Relaxed structures: Fm-3m BaO(100) on R-3m LaCuO2(01-12)

3 cells of BaO(100) on 2 of LaCuO2(01-12), with [011] along [2-1-10]; the film is strained by +3.5% and −1.8% in the plane and −0.4% along its normal. The learned potential PET-MAD placed the film on the substrate, for up to three pairs of terminations. DFT then relaxed up to 6 Å on each side of the interface, with the rest of the substrate held and the rest of the film rigid, and the same atoms of each slab alone.

The interface (21 Ba, 12 Cu, 12 La and 45 O atoms), relaxed in r2SCAN+rVV10:
90
Lattice="3.8319 0 0 0 12.1079 0 0 0 50.4" pbc="T T F"
O 0.004 4.649 7.647
O 0.004 10.703 7.647
La 1.919 5.849 8.131
La 1.919 11.903 8.131
Cu 0.006 2.964 8.223
Cu 0.006 9.018 8.223
O 0.005 1.242 8.726
O 0.005 7.296 8.726
O 1.921 5.856 10.481
O 1.921 11.91 10.481
La 0 1.182 11.125
La 0 7.236 11.125
Cu 1.92 4.185 11.15
Cu 1.92 10.239 11.15
O 1.917 2.508 11.796
O 1.917 8.562 11.796
O 0 1.064 13.559
O 0 7.118 13.559
La 1.916 2.416 14.216
Cu 0 5.443 14.216
La 1.916 8.47 14.216
Cu 0 11.497 14.216
O 0 3.768 14.874
O 0 9.822 14.874
O 1.916 2.276 16.648
O 1.916 8.33 16.648
Cu 1.916 0.602 17.305
La 0 3.628 17.305
Cu 1.916 6.655 17.305
La 0 9.682 17.305
O 1.916 4.981 17.963
O 1.916 11.034 17.963
O 3.831 9.578 19.734
O 0 3.556 19.779
La 1.913 11.035 20.32
La 1.915 4.887 20.446
Cu 3.831 1.894 20.464
Cu 0 7.956 20.516
O 3.829 0.205 21.066
O 3.831 6.249 21.128
O 1.912 10.677 22.654
Cu 1.908 8.922 22.883
O 1.915 4.638 22.986
Cu 1.913 2.865 23.325
La 3.829 6.117 23.544
La 3.828 11.896 23.483
O 1.913 7.402 23.803
O 1.911 1.16 23.886
O 3.824 10.954 25.895
Ba 1.942 8.788 26.045
O 3.824 6.598 26.174
Ba 1.915 4.58 26.347
Ba 1.92 0.876 26.46
O 3.827 2.783 26.688
Ba 0.004 6.775 28.928
O 1.912 8.804 28.903
O 1.913 4.781 29.043
Ba 0.002 10.773 29.02
O 1.908 0.614 29.141
Ba 0.009 2.756 29.183
Ba 1.918 0.711 31.808
O 0.002 2.729 31.808
Ba 1.918 4.747 31.808
O 0.002 6.765 31.808
Ba 1.918 8.783 31.808
O 0.002 10.801 31.808
O 1.918 0.711 34.555
Ba 0.002 2.729 34.555
O 1.918 4.747 34.555
Ba 0.002 6.765 34.555
O 1.918 8.783 34.555
Ba 0.002 10.801 34.555
Ba 1.918 0.711 37.302
O 0.002 2.729 37.302
Ba 1.918 4.747 37.302
O 0.002 6.765 37.302
Ba 1.918 8.783 37.302
O 0.002 10.801 37.302
O 1.908 0.712 40.124
Ba 0.006 2.732 40.065
O 1.908 4.748 40.124
Ba 0.006 6.768 40.065
O 1.908 8.784 40.124
Ba 0.006 10.804 40.065
O 3.827 2.718 42.64
O 3.827 6.754 42.64
O 3.827 10.79 42.64
Ba 1.917 0.709 42.771
Ba 1.917 4.745 42.771
Ba 1.917 8.781 42.771

The strained slab of Fm-3m BaO(100) alone (21 Ba and 21 O atoms), relaxed in r2SCAN+rVV10:
42
Lattice="3.8319 0 0 0 12.1079 0 0 0 30.24" pbc="T T F"
Ba 1.905 0.716 6.912
Ba 1.907 4.752 6.912
Ba 1.916 8.788 6.91
O 0.004 2.71 7.042
O 3.826 6.747 7.041
O 3.828 10.781 7.041
O 1.91 0.716 9.54
O 1.911 4.752 9.54
O 1.911 8.789 9.54
Ba 3.822 2.738 9.617
Ba 3.827 6.775 9.616
Ba 3.831 10.809 9.617
Ba 1.916 0.72 12.379
O 0 2.738 12.379
Ba 1.916 4.756 12.379
O 0 6.774 12.379
Ba 1.916 8.792 12.379
O 0 10.81 12.379
O 1.916 0.72 15.126
Ba 0 2.738 15.126
O 1.916 4.756 15.126
Ba 0 6.774 15.126
O 1.916 8.792 15.126
Ba 0 10.81 15.126
Ba 1.916 0.72 17.873
O 0 2.738 17.873
Ba 1.916 4.756 17.873
O 0 6.774 17.873
Ba 1.916 8.792 17.873
O 0 10.81 17.873
Ba 0.004 2.741 20.636
Ba 0.004 6.777 20.636
Ba 0.004 10.813 20.636
O 1.906 0.721 20.696
O 1.906 4.756 20.696
O 1.906 8.793 20.696
O 3.825 2.727 23.212
O 3.825 6.763 23.212
O 3.825 10.799 23.212
Ba 1.915 0.718 23.343
Ba 1.915 4.754 23.343
Ba 1.915 8.79 23.343
